Relaxed structures from a DFT study of Rh(cyclo[CH2CH2CHCHCH2CHCHCH])Cp adsorbed on Rh(211)

They can include metastable forms and reference structures, such as a clean host or a free molecule. Learned potentials proposed many of the starting structures, and made any amorphous part.

A slab (C13H16Rh121), relaxed in rev-vdW-DF2 with the first 60 atoms held:
150
Lattice="13.4753 0 0 -2.6951 13.2031 0 0 0 27.5" pbc="T T F"
Rh 6.738 0 6
Rh -0.27 1.32 6
Rh 6.199 2.641 6
Rh -0.808 3.961 6
Rh 5.66 5.281 6
Rh -1.347 6.601 6
Rh 5.121 7.922 6
Rh -1.887 9.242 6
Rh 4.582 10.562 6
Rh -2.426 11.883 6
Rh 2.156 0.44 6.778
Rh 8.624 1.76 6.778
Rh 1.617 3.081 6.778
Rh 8.085 4.401 6.778
Rh 1.078 5.721 6.778
Rh 7.546 7.042 6.778
Rh 0.539 8.362 6.778
Rh 7.007 9.682 6.778
Rh 0 11.002 6.778
Rh 6.468 12.323 6.778
Rh 11.05 0.88 7.556
Rh 4.043 2.2 7.556
Rh 10.511 3.521 7.556
Rh 3.504 4.841 7.556
Rh 9.972 6.161 7.556
Rh 2.965 7.482 7.556
Rh 9.433 8.802 7.556
Rh 2.426 10.122 7.556
Rh 8.894 11.443 7.556
Rh 1.887 12.763 7.556
Rh 0 0 8.334
Rh 6.468 1.32 8.334
Rh -0.539 2.641 8.334
Rh 5.929 3.961 8.334
Rh -1.078 5.281 8.334
Rh 5.39 6.601 8.334
Rh -1.617 7.922 8.334
Rh 4.851 9.242 8.334
Rh -2.156 10.562 8.334
Rh 4.312 11.883 8.334
Rh 8.894 0.44 9.112
Rh 1.887 1.76 9.112
Rh 8.355 3.081 9.112
Rh 1.347 4.401 9.112
Rh 7.816 5.721 9.112
Rh 0.808 7.042 9.112
Rh 7.277 8.362 9.112
Rh 0.27 9.682 9.112
Rh 6.738 11.002 9.112
Rh -0.269 12.323 9.112
Rh 4.312 0.88 9.89
Rh 10.78 2.2 9.89
Rh 3.773 3.521 9.89
Rh 10.241 4.841 9.89
Rh 3.234 6.161 9.89
Rh 9.702 7.482 9.89
Rh 2.695 8.802 9.89
Rh 9.163 10.122 9.89
Rh 2.156 11.443 9.89
Rh 8.624 12.763 9.89
Rh 6.187 2.625 10.637
Rh 5.098 7.927 10.637
Rh 4.559 10.564 10.648
Rh 6.72 0 10.658
Rh 13.187 1.319 10.659
Rh 12.653 3.959 10.657
Rh 5.64 5.273 10.663
Rh 12.113 6.598 10.655
Rh 11.567 9.238 10.652
Rh 11.03 11.88 10.652
Rh 2.126 0.443 11.399
Rh 8.594 1.777 11.439
Rh 1.601 3.084 11.397
Rh 8.056 4.375 11.444
Rh 1.059 5.713 11.4
Rh 7.524 7.025 11.4
Rh 0.507 8.351 11.4
Rh 6.98 9.674 11.392
Rh -0.032 10.998 11.395
Rh 6.435 12.327 11.398
Rh 11.045 0.906 12.193
Rh 4.041 2.213 12.181
Rh 10.51 3.521 12.185
Rh 3.5 4.852 12.223
Rh 9.952 6.14 12.192
Rh 2.961 7.474 12.186
Rh 9.433 8.793 12.176
Rh 2.421 10.111 12.187
Rh 8.89 11.454 12.175
Rh 1.882 12.773 12.182
Rh 13.468 0.003 13.033
Rh 6.465 1.322 13.027
Rh -0.532 2.65 13.035
Rh 5.933 3.923 13.007
Rh -1.07 5.29 13.037
Rh 5.396 6.634 12.985
Rh 11.836 7.925 13.034
Rh 4.856 9.243 13.018
Rh 11.316 10.567 13.038
Rh 4.304 11.871 13.031
Rh 8.881 0.396 13.676
Rh 1.879 1.769 13.693
Rh 1.325 4.394 13.7
Rh 7.761 5.743 13.746
Rh 0.789 7.047 13.687
Rh 7.265 8.373 13.7
Rh 0.244 9.684 13.691
Rh 6.719 10.989 13.692
Rh -0.29 12.328 13.691
Rh 8.322 3.067 13.941
Rh 4.251 0.864 14.416
Rh 10.261 4.856 14.444
Rh 9.637 7.498 14.415
Rh 2.634 8.833 14.414
Rh 9.108 10.112 14.41
Rh 2.086 11.44 14.409
Rh 8.576 12.709 14.406
Rh 10.769 2.148 14.469
Rh 3.72 3.509 14.521
Rh 3.181 6.198 14.525
Rh 5.554 5.248 15.267
C 8.378 2.343 16.049
C 8.364 3.772 16.111
H 7.506 1.702 16.187
H 5.629 7.702 16.191
C 9.757 1.903 16.344
H 7.478 4.381 16.313
C 9.719 4.265 16.387
H 3.333 8.088 16.449
C 10.566 3.078 16.524
C 3.648 7.014 16.464
C 3.678 3.765 16.648
C 2.562 6.099 16.603
C 5.11 6.818 16.6
H 1.585 6.584 16.708
H 9.978 0.923 16.769
H 3.441 2.686 16.754
H 1.589 4.223 16.754
H 11.548 3.096 16.994
H 5.72 3.27 16.958
C 5.038 4.13 17.037
H 9.884 5.169 16.982
C 2.541 4.665 17.092
H 6.809 6.44 17.832
C 5.711 6.397 17.934
H 2.484 4.673 18.204
C 5.274 4.976 18.295
H 5.446 7.12 18.73
H 6.038 4.487 18.919
H 4.355 5.007 18.902

A slab (C13H16Rh121), relaxed in rev-vdW-DF2 with the first 60 atoms held:
150
Lattice="13.4753 0 0 -2.6951 13.2031 0 0 0 27.5" pbc="T T F"
Rh 6.738 0 6
Rh -0.27 1.32 6
Rh 6.199 2.641 6
Rh -0.808 3.961 6
Rh 5.66 5.281 6
Rh -1.347 6.601 6
Rh 5.121 7.922 6
Rh -1.887 9.242 6
Rh 4.582 10.562 6
Rh -2.426 11.883 6
Rh 2.156 0.44 6.778
Rh 8.624 1.76 6.778
Rh 1.617 3.081 6.778
Rh 8.085 4.401 6.778
Rh 1.078 5.721 6.778
Rh 7.546 7.042 6.778
Rh 0.539 8.362 6.778
Rh 7.007 9.682 6.778
Rh 0 11.002 6.778
Rh 6.468 12.323 6.778
Rh 11.05 0.88 7.556
Rh 4.043 2.2 7.556
Rh 10.511 3.521 7.556
Rh 3.504 4.841 7.556
Rh 9.972 6.161 7.556
Rh 2.965 7.482 7.556
Rh 9.433 8.802 7.556
Rh 2.426 10.122 7.556
Rh 8.894 11.443 7.556
Rh 1.887 12.763 7.556
Rh 0 0 8.334
Rh 6.468 1.32 8.334
Rh -0.539 2.641 8.334
Rh 5.929 3.961 8.334
Rh -1.078 5.281 8.334
Rh 5.39 6.601 8.334
Rh -1.617 7.922 8.334
Rh 4.851 9.242 8.334
Rh -2.156 10.562 8.334
Rh 4.312 11.883 8.334
Rh 8.894 0.44 9.112
Rh 1.887 1.76 9.112
Rh 8.355 3.081 9.112
Rh 1.347 4.401 9.112
Rh 7.816 5.721 9.112
Rh 0.808 7.042 9.112
Rh 7.277 8.362 9.112
Rh 0.27 9.682 9.112
Rh 6.738 11.002 9.112
Rh -0.269 12.323 9.112
Rh 4.312 0.88 9.89
Rh 10.78 2.2 9.89
Rh 3.773 3.521 9.89
Rh 10.241 4.841 9.89
Rh 3.234 6.161 9.89
Rh 9.702 7.482 9.89
Rh 2.695 8.802 9.89
Rh 9.163 10.122 9.89
Rh 2.156 11.443 9.89
Rh 8.624 12.763 9.89
Rh 12.654 3.963 10.642
Rh 12.104 6.603 10.647
Rh 5.101 7.915 10.649
Rh 11.567 9.239 10.65
Rh 13.191 1.317 10.651
Rh 6.176 2.637 10.662
Rh 5.64 5.278 10.657
Rh 4.565 10.562 10.653
Rh 11.025 11.879 10.66
Rh 4.022 13.198 10.67
Rh 2.138 0.441 11.391
Rh 8.603 1.754 11.421
Rh 1.602 3.073 11.391
Rh 8.06 4.378 11.425
Rh 1.055 5.714 11.393
Rh 7.523 7.024 11.4
Rh 0.508 8.357 11.394
Rh 6.977 9.679 11.393
Rh -0.031 11.002 11.397
Rh 6.439 12.328 11.409
Rh 11.043 0.9 12.204
Rh 4.041 2.196 12.204
Rh 10.491 3.521 12.179
Rh 3.511 4.82 12.203
Rh 9.968 6.131 12.195
Rh 2.969 7.473 12.18
Rh 9.429 8.801 12.175
Rh 2.426 10.135 12.181
Rh 8.88 11.476 12.207
Rh 1.877 12.782 12.211
Rh 0.004 0.001 13.028
Rh 6.467 1.298 13.018
Rh -0.513 2.662 12.998
Rh 5.936 3.986 13.011
Rh 12.391 5.299 13.008
Rh 5.393 6.599 13.034
Rh 11.855 7.927 13.034
Rh 4.844 9.23 13.028
Rh 11.303 10.555 13.034
Rh 4.313 11.875 13.038
Rh 8.894 0.437 13.739
Rh 1.846 1.754 13.668
Rh 1.32 4.422 13.671
Rh 7.807 5.719 13.712
Rh 0.791 7.046 13.69
Rh 7.259 8.35 13.694
Rh 0.249 9.678 13.691
Rh 6.724 10.959 13.674
Rh -0.29 12.309 13.68
Rh 8.333 3.014 13.944
Rh 10.915 2.24 14.448
Rh 10.222 4.894 14.441
Rh 3.158 6.17 14.416
Rh 9.646 7.478 14.406
Rh 2.627 8.793 14.407
Rh 9.106 10.075 14.412
Rh 2.087 11.41 14.423
Rh 8.604 12.719 14.508
Rh 4.226 0.829 14.585
Rh 3.68 3.545 14.554
Rh 6.055 2.69 15.207
C 8.783 0.662 15.863
H 7.866 0.055 15.95
C 8.461 2.118 15.954
H 9.479 12.967 16.103
H 12.708 3.095 16.207
C 10.589 3.459 16.224
C 7.256 13.046 16.208
C 2.732 2.721 16.348
H 10.844 4.574 16.255
C 3.032 1.273 16.369
H 7.402 2.125 16.383
C 11.737 2.611 16.366
H 6.918 12.022 16.416
H 2.257 0.515 16.491
H 1.718 3.111 16.452
C 11.291 0.09 16.838
C 4.397 1.115 16.78
C 9.254 3.086 16.835
C 3.915 3.425 16.753
C 4.979 2.447 17.008
H 8.651 3.997 16.964
H 4.816 0.201 17.203
H 3.931 4.44 17.151
C 11.748 1.456 17.349
H 8.751 12.528 17.618
H 12.78 1.331 17.718
H 5.707 2.614 17.809
H 9.387 2.643 17.845
H 11.135 1.712 18.232

A slab (C13H16Rh121), relaxed in rev-vdW-DF2 with the first 60 atoms held:
150
Lattice="13.4753 0 0 -2.6951 13.2031 0 0 0 27.5" pbc="T T F"
Rh 6.738 0 6
Rh -0.27 1.32 6
Rh 6.199 2.641 6
Rh -0.808 3.961 6
Rh 5.66 5.281 6
Rh -1.347 6.601 6
Rh 5.121 7.922 6
Rh -1.887 9.242 6
Rh 4.582 10.562 6
Rh -2.426 11.883 6
Rh 2.156 0.44 6.778
Rh 8.624 1.76 6.778
Rh 1.617 3.081 6.778
Rh 8.085 4.401 6.778
Rh 1.078 5.721 6.778
Rh 7.546 7.042 6.778
Rh 0.539 8.362 6.778
Rh 7.007 9.682 6.778
Rh 0 11.002 6.778
Rh 6.468 12.323 6.778
Rh 11.05 0.88 7.556
Rh 4.043 2.2 7.556
Rh 10.511 3.521 7.556
Rh 3.504 4.841 7.556
Rh 9.972 6.161 7.556
Rh 2.965 7.482 7.556
Rh 9.433 8.802 7.556
Rh 2.426 10.122 7.556
Rh 8.894 11.443 7.556
Rh 1.887 12.763 7.556
Rh 0 0 8.334
Rh 6.468 1.32 8.334
Rh -0.539 2.641 8.334
Rh 5.929 3.961 8.334
Rh -1.078 5.281 8.334
Rh 5.39 6.601 8.334
Rh -1.617 7.922 8.334
Rh 4.851 9.242 8.334
Rh -2.156 10.562 8.334
Rh 4.312 11.883 8.334
Rh 8.894 0.44 9.112
Rh 1.887 1.76 9.112
Rh 8.355 3.081 9.112
Rh 1.347 4.401 9.112
Rh 7.816 5.721 9.112
Rh 0.808 7.042 9.112
Rh 7.277 8.362 9.112
Rh 0.27 9.682 9.112
Rh 6.738 11.002 9.112
Rh -0.269 12.323 9.112
Rh 4.312 0.88 9.89
Rh 10.78 2.2 9.89
Rh 3.773 3.521 9.89
Rh 10.241 4.841 9.89
Rh 3.234 6.161 9.89
Rh 9.702 7.482 9.89
Rh 2.695 8.802 9.89
Rh 9.163 10.122 9.89
Rh 2.156 11.443 9.89
Rh 8.624 12.763 9.89
Rh 13.186 1.318 10.649
Rh 6.177 2.632 10.641
Rh 5.64 5.272 10.642
Rh 11.578 9.242 10.647
Rh 11.04 11.88 10.644
Rh 12.649 3.962 10.651
Rh 12.112 6.602 10.651
Rh 5.093 7.92 10.661
Rh 4.557 10.567 10.664
Rh 4.02 13.193 10.665
Rh 2.123 0.439 11.392
Rh 8.591 1.748 11.388
Rh 1.581 3.083 11.394
Rh 8.053 4.396 11.385
Rh 1.052 5.726 11.403
Rh 7.509 7.045 11.395
Rh 0.518 8.354 11.406
Rh 6.963 9.68 11.414
Rh -0.028 10.994 11.4
Rh 6.428 12.305 11.415
Rh 11.039 0.878 12.171
Rh 4.031 2.228 12.188
Rh 10.511 3.526 12.169
Rh 3.493 4.844 12.178
Rh 9.973 6.163 12.167
Rh 2.964 7.473 12.233
Rh 9.42 8.802 12.169
Rh 2.435 10.101 12.195
Rh 8.873 11.434 12.175
Rh 1.883 12.778 12.174
Rh 13.451 0.001 13.022
Rh 6.462 1.346 13.015
Rh 12.927 2.641 13.03
Rh 5.935 3.965 13.004
Rh -1.07 5.29 13.038
Rh 5.41 6.587 13.009
Rh 11.852 7.922 13.033
Rh 4.855 9.221 13.049
Rh 11.289 10.568 13.029
Rh 4.31 11.915 13.202
Rh 8.913 0.478 13.694
Rh 1.841 1.758 13.684
Rh 8.353 3.088 13.691
Rh 1.315 4.399 13.684
Rh 7.836 5.71 13.675
Rh 0.796 7.06 13.716
Rh 7.261 8.354 13.745
Rh 0.218 9.664 13.7
Rh -0.328 12.329 13.685
Rh 6.708 10.959 13.809
Rh 4.212 0.888 14.392
Rh 10.744 2.207 14.414
Rh 3.709 3.479 14.445
Rh 10.207 4.833 14.411
Rh 9.665 7.469 14.407
Rh 9.128 10.102 14.421
Rh 2.004 11.45 14.379
Rh 8.595 12.76 14.411
Rh 3.215 6.122 14.485
Rh 2.699 8.888 14.535
Rh 5.033 7.842 15.403
C 4.678 12.059 15.382
H 6.956 5.914 15.469
H 4.979 13.101 15.597
C 5.658 10.987 15.674
C 3.354 11.636 15.896
H 5.94 4.048 16.184
C 6.169 6.156 16.218
C 3.457 10.205 16.221
H 6.552 11.281 16.249
C 3.941 4.832 16.292
C 4.894 9.833 16.257
H 3.465 3.839 16.516
C 5.42 4.906 16.642
C 3.106 5.964 16.576
H 2.81 12.312 16.577
H 2.039 5.783 16.773
H 7.407 7.813 16.753
C 6.475 7.287 16.994
H 2.795 9.838 17.011
C 3.692 7.228 17.064
H 2.894 7.974 17.104
H 5.252 9.559 17.256
H 5.517 4.773 17.738
C 4.422 7.163 18.431
C 5.919 7.5 18.373
H 6.1 8.541 18.686
H 4.279 6.156 18.853
H 6.491 6.882 19.092
H 3.916 7.85 19.127

A slab (C13H16Rh121), relaxed in rev-vdW-DF2 with the first 60 atoms held:
150
Lattice="13.4753 0 0 -2.6951 13.2031 0 0 0 27.5" pbc="T T F"
Rh 6.738 0 6
Rh -0.27 1.32 6
Rh 6.199 2.641 6
Rh -0.808 3.961 6
Rh 5.66 5.281 6
Rh -1.347 6.601 6
Rh 5.121 7.922 6
Rh -1.887 9.242 6
Rh 4.582 10.562 6
Rh -2.426 11.883 6
Rh 2.156 0.44 6.778
Rh 8.624 1.76 6.778
Rh 1.617 3.081 6.778
Rh 8.085 4.401 6.778
Rh 1.078 5.721 6.778
Rh 7.546 7.042 6.778
Rh 0.539 8.362 6.778
Rh 7.007 9.682 6.778
Rh 0 11.002 6.778
Rh 6.468 12.323 6.778
Rh 11.05 0.88 7.556
Rh 4.043 2.2 7.556
Rh 10.511 3.521 7.556
Rh 3.504 4.841 7.556
Rh 9.972 6.161 7.556
Rh 2.965 7.482 7.556
Rh 9.433 8.802 7.556
Rh 2.426 10.122 7.556
Rh 8.894 11.443 7.556
Rh 1.887 12.763 7.556
Rh 0 0 8.334
Rh 6.468 1.32 8.334
Rh -0.539 2.641 8.334
Rh 5.929 3.961 8.334
Rh -1.078 5.281 8.334
Rh 5.39 6.601 8.334
Rh -1.617 7.922 8.334
Rh 4.851 9.242 8.334
Rh -2.156 10.562 8.334
Rh 4.312 11.883 8.334
Rh 8.894 0.44 9.112
Rh 1.887 1.76 9.112
Rh 8.355 3.081 9.112
Rh 1.347 4.401 9.112
Rh 7.816 5.721 9.112
Rh 0.808 7.042 9.112
Rh 7.277 8.362 9.112
Rh 0.27 9.682 9.112
Rh 6.738 11.002 9.112
Rh -0.269 12.323 9.112
Rh 4.312 0.88 9.89
Rh 10.78 2.2 9.89
Rh 3.773 3.521 9.89
Rh 10.241 4.841 9.89
Rh 3.234 6.161 9.89
Rh 9.702 7.482 9.89
Rh 2.695 8.802 9.89
Rh 9.163 10.122 9.89
Rh 2.156 11.443 9.89
Rh 8.624 12.763 9.89
Rh 13.189 1.317 10.648
Rh 12.648 3.958 10.648
Rh 12.12 6.603 10.646
Rh 11.581 9.241 10.648
Rh 11.034 11.877 10.646
Rh 6.178 2.639 10.654
Rh 5.642 5.276 10.652
Rh 5.105 7.91 10.658
Rh 4.558 10.552 10.66
Rh 4.021 13.199 10.652
Rh 2.128 0.43 11.396
Rh 8.59 1.757 11.39
Rh 1.587 3.079 11.395
Rh 8.046 4.409 11.427
Rh 1.051 5.724 11.393
Rh 0.527 8.363 11.392
Rh 6.984 9.661 11.42
Rh -0.019 10.986 11.414
Rh 6.444 12.309 11.392
Rh 7.519 7.029 11.457
Rh 11.048 0.88 12.168
Rh 4.042 2.186 12.18
Rh 10.503 3.532 12.171
Rh 3.495 4.846 12.179
Rh 9.965 6.165 12.17
Rh 2.947 7.513 12.208
Rh 9.408 8.802 12.174
Rh 2.428 10.114 12.221
Rh 8.894 11.436 12.168
Rh 1.887 12.746 12.207
Rh 13.466 0.007 13.026
Rh 6.468 1.31 13.037
Rh 12.919 2.63 13.026
Rh 5.921 3.952 13.012
Rh 12.379 5.272 13.027
Rh 5.393 6.571 13.024
Rh -1.615 7.925 13.009
Rh 4.855 9.274 12.976
Rh 11.305 10.57 13.031
Rh 4.332 11.88 13.006
Rh 8.88 0.435 13.691
Rh 1.858 1.769 13.69
Rh 8.34 3.044 13.686
Rh 1.327 4.397 13.69
Rh 0.778 6.998 13.66
Rh 0.217 9.707 13.701
Rh 6.745 11.016 13.712
Rh -0.3 12.341 13.692
Rh 7.784 5.672 13.895
Rh 7.268 8.377 13.965
Rh 4.231 0.898 14.41
Rh 10.729 2.171 14.408
Rh 3.703 3.509 14.41
Rh 10.234 4.768 14.418
Rh 3.173 6.126 14.429
Rh 9.727 7.493 14.406
Rh 9.142 10.174 14.409
Rh 8.574 12.77 14.409
Rh 2.171 11.483 14.47
Rh 2.412 8.782 14.827
Rh 4.904 7.915 15.107
H -0.312 9.147 15.702
C 6.959 5.704 15.924
H 6.379 4.796 16.096
C 8.389 5.77 16.063
C 6.401 7.049 16.23
H 0.717 7.114 16.208
C 8.798 7.174 16.232
C 7.557 7.977 16.166
C 0.692 9.26 16.177
H 4.066 11.708 16.245
H 4.75 9.516 16.282
C 3.248 10.979 16.3
H 8.993 4.923 16.424
C 3.628 9.553 16.449
C 1.293 8.006 16.497
C 1.946 11.465 16.607
H 7.518 8.938 16.686
H -0.134 11.105 16.85
H 9.607 7.447 16.926
C 0.806 10.546 16.987
H 1.859 12.494 16.973
H 5.76 7.081 17.143
H 2.73 6.813 17.496
C 2.226 7.78 17.66
C 3.263 8.899 17.799
H 0.861 10.296 18.067
H 4.177 8.498 18.266
H 2.897 9.681 18.483
H 1.64 7.67 18.594

A slab (C13H16Rh121), relaxed in rev-vdW-DF2 with the first 60 atoms held:
150
Lattice="13.4753 0 0 -2.6951 13.2031 0 0 0 27.5" pbc="T T F"
Rh 6.738 0 6
Rh -0.27 1.32 6
Rh 6.199 2.641 6
Rh -0.808 3.961 6
Rh 5.66 5.281 6
Rh -1.347 6.601 6
Rh 5.121 7.922 6
Rh -1.887 9.242 6
Rh 4.582 10.562 6
Rh -2.426 11.883 6
Rh 2.156 0.44 6.778
Rh 8.624 1.76 6.778
Rh 1.617 3.081 6.778
Rh 8.085 4.401 6.778
Rh 1.078 5.721 6.778
Rh 7.546 7.042 6.778
Rh 0.539 8.362 6.778
Rh 7.007 9.682 6.778
Rh 0 11.002 6.778
Rh 6.468 12.323 6.778
Rh 11.05 0.88 7.556
Rh 4.043 2.2 7.556
Rh 10.511 3.521 7.556
Rh 3.504 4.841 7.556
Rh 9.972 6.161 7.556
Rh 2.965 7.482 7.556
Rh 9.433 8.802 7.556
Rh 2.426 10.122 7.556
Rh 8.894 11.443 7.556
Rh 1.887 12.763 7.556
Rh 0 0 8.334
Rh 6.468 1.32 8.334
Rh -0.539 2.641 8.334
Rh 5.929 3.961 8.334
Rh -1.078 5.281 8.334
Rh 5.39 6.601 8.334
Rh -1.617 7.922 8.334
Rh 4.851 9.242 8.334
Rh -2.156 10.562 8.334
Rh 4.312 11.883 8.334
Rh 8.894 0.44 9.112
Rh 1.887 1.76 9.112
Rh 8.355 3.081 9.112
Rh 1.347 4.401 9.112
Rh 7.816 5.721 9.112
Rh 0.808 7.042 9.112
Rh 7.277 8.362 9.112
Rh 0.27 9.682 9.112
Rh 6.738 11.002 9.112
Rh -0.269 12.323 9.112
Rh 4.312 0.88 9.89
Rh 10.78 2.2 9.89
Rh 3.773 3.521 9.89
Rh 10.241 4.841 9.89
Rh 3.234 6.161 9.89
Rh 9.702 7.482 9.89
Rh 2.695 8.802 9.89
Rh 9.163 10.122 9.89
Rh 2.156 11.443 9.89
Rh 8.624 12.763 9.89
Rh 5.648 5.28 10.647
Rh 13.188 1.309 10.652
Rh 6.183 2.639 10.653
Rh 12.644 3.954 10.666
Rh 12.106 6.597 10.656
Rh 5.098 7.919 10.651
Rh 11.567 9.239 10.653
Rh 4.559 10.56 10.651
Rh 11.032 11.879 10.652
Rh 4.021 13.199 10.656
Rh 2.125 0.447 11.418
Rh 8.605 1.763 11.397
Rh 1.601 3.069 11.398
Rh 8.061 4.393 11.401
Rh 1.055 5.706 11.399
Rh 7.517 7.034 11.395
Rh 0.509 8.356 11.394
Rh 6.975 9.679 11.393
Rh -0.035 11.008 11.398
Rh 6.437 12.325 11.399
Rh 11.045 0.9 12.206
Rh 4.035 2.201 12.192
Rh 10.511 3.525 12.204
Rh 3.504 4.819 12.198
Rh 9.973 6.141 12.205
Rh 2.961 7.47 12.179
Rh 9.432 8.794 12.18
Rh 2.418 10.135 12.179
Rh 8.889 11.452 12.182
Rh 1.878 12.79 12.2
Rh 0.001 -0.001 13.021
Rh 6.482 1.327 13.021
Rh -0.52 2.611 13.003
Rh 5.927 3.965 13.03
Rh -1.07 5.301 13.047
Rh 5.375 6.606 13.028
Rh 11.856 7.916 13.035
Rh 4.844 9.247 13.034
Rh 11.312 10.557 13.034
Rh 4.299 11.881 13.032
Rh 8.889 0.433 13.688
Rh 8.324 3.075 13.675
Rh 1.325 4.401 13.709
Rh 7.777 5.744 13.678
Rh 0.796 7.059 13.703
Rh 7.251 8.366 13.691
Rh 0.246 9.677 13.693
Rh 6.717 11.001 13.693
Rh -0.282 12.305 13.689
Rh 1.87 1.768 13.828
Rh 3.172 6.177 14.41
Rh 9.623 7.492 14.413
Rh 2.636 8.799 14.413
Rh 9.095 10.112 14.408
Rh 2.097 11.405 14.411
Rh 8.564 12.729 14.422
Rh 4.281 0.856 14.456
Rh 3.745 3.544 14.473
Rh 10.162 4.868 14.543
Rh 10.728 2.167 14.574
Rh 12.676 3.837 15.239
H 0.402 0.991 15.678
C 1.269 1.657 15.848
H 1.631 4.852 16.148
C 9.215 4.057 16.338
H 5.606 2.013 16.409
C 4.516 2.141 16.393
C 9.542 2.615 16.375
H 8.195 4.431 16.434
C 3.75 0.937 16.51
H 8.783 1.842 16.503
C 0.684 2.908 16.462
C 4.054 3.509 16.549
H 4.897 4.209 16.647
H -0.695 12.981 16.562
C 2.255 0.841 16.723
C 10.39 4.785 16.724
C 10.906 2.489 16.797
H 4.299 0.09 16.945
C 11.466 3.829 17
C 1.508 4.093 16.955
H 10.395 5.805 17.11
H 11.346 1.582 17.212
H 0.065 2.539 17.305
C 2.923 3.844 17.518
H 0.925 4.605 17.741
H 2.024 1.04 17.794
H 12.184 4.031 17.8
H 3.209 4.776 18.03
H 2.873 3.064 18.298
